Relaxed structures: La2IrAg

In La2IrAg, a fraction x of the Ir atoms was replaced by Ru. Every composition used one cell of 8 atoms with 2 of these sites, and the atoms and the lattice relaxed.

La2IrAg (P21/m), relaxed in PBEsol (our DFT code):
{"group": "P2_1/m", "cell": {"a": 5.994, "b": 4.474, "c": 8.199, "beta": 111.12}, "sites": [["Ag", "2e", 0.344, 0.25, 0.4635], ["Ir", "2e", 0.3064, 0.25, 0.9579], ["La", "2e", 0.2171, 0.75, 0.16], ["La", "2e", 0.2457, 0.75, 0.7213]]}

La2IrAg (P21/m), relaxed in BEEF-vdW (VASP):
{"group": "P2_1/m", "cell": {"a": 6.166, "b": 4.568, "c": 8.424, "beta": 110.9}, "sites": [["Ag", "2e", 0.3352, 0.25, 0.4628], ["Ir", "2e", 0.3024, 0.25, 0.9574], ["La", "2e", 0.2158, 0.75, 0.158], ["La", "2e", 0.2502, 0.75, 0.7264]]}

La2IrAg (P21/m), relaxed in HSE06 (our DFT code):
{"group": "P2_1/m", "cell": {"a": 6.147, "b": 4.545, "c": 8.347, "beta": 111.37}, "sites": [["Ag", "2e", 0.3469, 0.25, 0.4641], ["Ir", "2e", 0.3044, 0.25, 0.9588], ["La", "2e", 0.2149, 0.75, 0.1565], ["La", "2e", 0.2514, 0.75, 0.7297]]}

La2IrAg (P21/m), relaxed in HISS (our DFT code):
{"group": "P2_1/m", "cell": {"a": 6.15, "b": 4.557, "c": 8.369, "beta": 111.22}, "sites": [["Ag", "2e", 0.3481, 0.25, 0.4644], ["Ir", "2e", 0.3058, 0.25, 0.9584], ["La", "2e", 0.2147, 0.75, 0.1554], ["La", "2e", 0.2515, 0.75, 0.7304]]}

La2IrAg (P21/m), relaxed in vdW-DF-C09 (SIESTA):
{"group": "P2_1/m", "cell": {"a": 5.957, "b": 4.461, "c": 8.112, "beta": 110.73}, "sites": [["Ag", "2e", 0.3411, 0.25, 0.4621], ["Ir", "2e", 0.3094, 0.25, 0.9567], ["La", "2e", 0.2175, 0.75, 0.161], ["La", "2e", 0.2394, 0.75, 0.7149]]}

La4RuIrAg2 (Pm), relaxed in PBEsol (our DFT code):
{"group": "Pm", "cell": {"a": 6.066, "b": 4.359, "c": 8.248, "beta": 111.22}, "sites": [["Ag", "1a", 0.125, 0, 0.466], ["Ag", "1b", 0.8772, 0.5, 0.5356], ["Ir", "1b", 0.3493, 0.5, 0.0394], ["La", "1a", 0.0491, 0, 0.8389], ["La", "1a", 0.5225, 0, 0.274], ["La", "1b", 0.4792, 0.5, 0.7271], ["La", "1b", 0.9428, 0.5, 0.1609], ["Ru", "1a", 0.6549, 0, 0.958]]}

La4RuIrAg2 (Pm), relaxed in BEEF-vdW (VASP):
{"group": "Pm", "cell": {"a": 6.23, "b": 4.464, "c": 8.523, "beta": 111.41}, "sites": [["Ag", "1a", 0.1305, 0, 0.4646], ["Ag", "1b", 0.8701, 0.5, 0.5363], ["Ir", "1b", 0.3472, 0.5, 0.0415], ["La", "1a", 0.053, 0, 0.8418], ["La", "1a", 0.5209, 0, 0.2691], ["La", "1b", 0.4809, 0.5, 0.7319], ["La", "1b", 0.9413, 0.5, 0.1581], ["Ru", "1a", 0.6561, 0, 0.9567]]}

La4RuIrAg2 (Pm), relaxed in HSE06 (our DFT code):
{"group": "Pm", "cell": {"a": 6.222, "b": 4.423, "c": 8.444, "beta": 111.33}, "sites": [["Ag", "1a", 0.1249, 0, 0.4673], ["Ag", "1b", 0.877, 0.5, 0.5346], ["Ir", "1b", 0.3445, 0.5, 0.0381], ["La", "1a", 0.0468, 0, 0.8404], ["La", "1a", 0.5207, 0, 0.2616], ["La", "1b", 0.4824, 0.5, 0.7386], ["La", "1b", 0.9453, 0.5, 0.1596], ["Ru", "1a", 0.6585, 0, 0.9599]]}

La4RuIrAg2 (Pm), relaxed in HISS (our DFT code):
{"group": "Pm", "cell": {"a": 6.223, "b": 4.435, "c": 8.481, "beta": 111.42}, "sites": [["Ag", "1a", 0.123, 0, 0.4676], ["Ag", "1b", 0.8773, 0.5, 0.5346], ["Ir", "1b", 0.3474, 0.5, 0.039], ["La", "1a", 0.0472, 0, 0.8418], ["La", "1a", 0.5197, 0, 0.2613], ["La", "1b", 0.4822, 0.5, 0.7387], ["La", "1b", 0.9445, 0.5, 0.1586], ["Ru", "1a", 0.6588, 0, 0.9584]]}

La4RuIrAg2 (Pm), relaxed in vdW-DF-C09 (SIESTA):
{"group": "Pm", "cell": {"a": 5.983, "b": 4.414, "c": 8.138, "beta": 111.29}, "sites": [["Ag", "1a", 0.3401, 0, 0.4624], ["Ag", "1b", 0.66, 0.5, 0.5361], ["Ir", "1a", 0.3125, 0, 0.9588], ["La", "1a", 0.7567, 0, 0.2809], ["La", "1a", 0.7829, 0, 0.8381], ["La", "1b", 0.2099, 0.5, 0.1613], ["La", "1b", 0.2432, 0.5, 0.7187], ["Ru", "1b", 0.6947, 0.5, 0.0437]]}

La2RuAg (P21/m), relaxed in PBEsol (our DFT code):
{"group": "P2_1/m", "cell": {"a": 6.123, "b": 4.267, "c": 8.259, "beta": 111.12}, "sites": [["Ag", "2e", 0.1279, 0.25, 0.4673], ["La", "2e", 0.0485, 0.25, 0.8371], ["La", "2e", 0.4802, 0.75, 0.7333], ["Ru", "2e", 0.3486, 0.75, 0.0389]]}

La2RuAg (P21/m), relaxed in BEEF-vdW (VASP):
{"group": "P2_1/m", "cell": {"a": 6.256, "b": 4.418, "c": 8.526, "beta": 111.36}, "sites": [["Ag", "2e", 0.1346, 0.25, 0.4671], ["La", "2e", 0.0457, 0.25, 0.8381], ["La", "2e", 0.4805, 0.75, 0.7401], ["Ru", "2e", 0.3464, 0.75, 0.0384]]}

La2RuAg (P21/m), relaxed in vdW-DF-C09 (SIESTA):
{"group": "P2_1/m", "cell": {"a": 6.049, "b": 4.319, "c": 8.194, "beta": 111.45}, "sites": [["Ag", "2e", 0.1264, 0.25, 0.4652], ["La", "2e", 0.0489, 0.25, 0.8378], ["La", "2e", 0.4776, 0.75, 0.7238], ["Ru", "2e", 0.3514, 0.75, 0.0404]]}
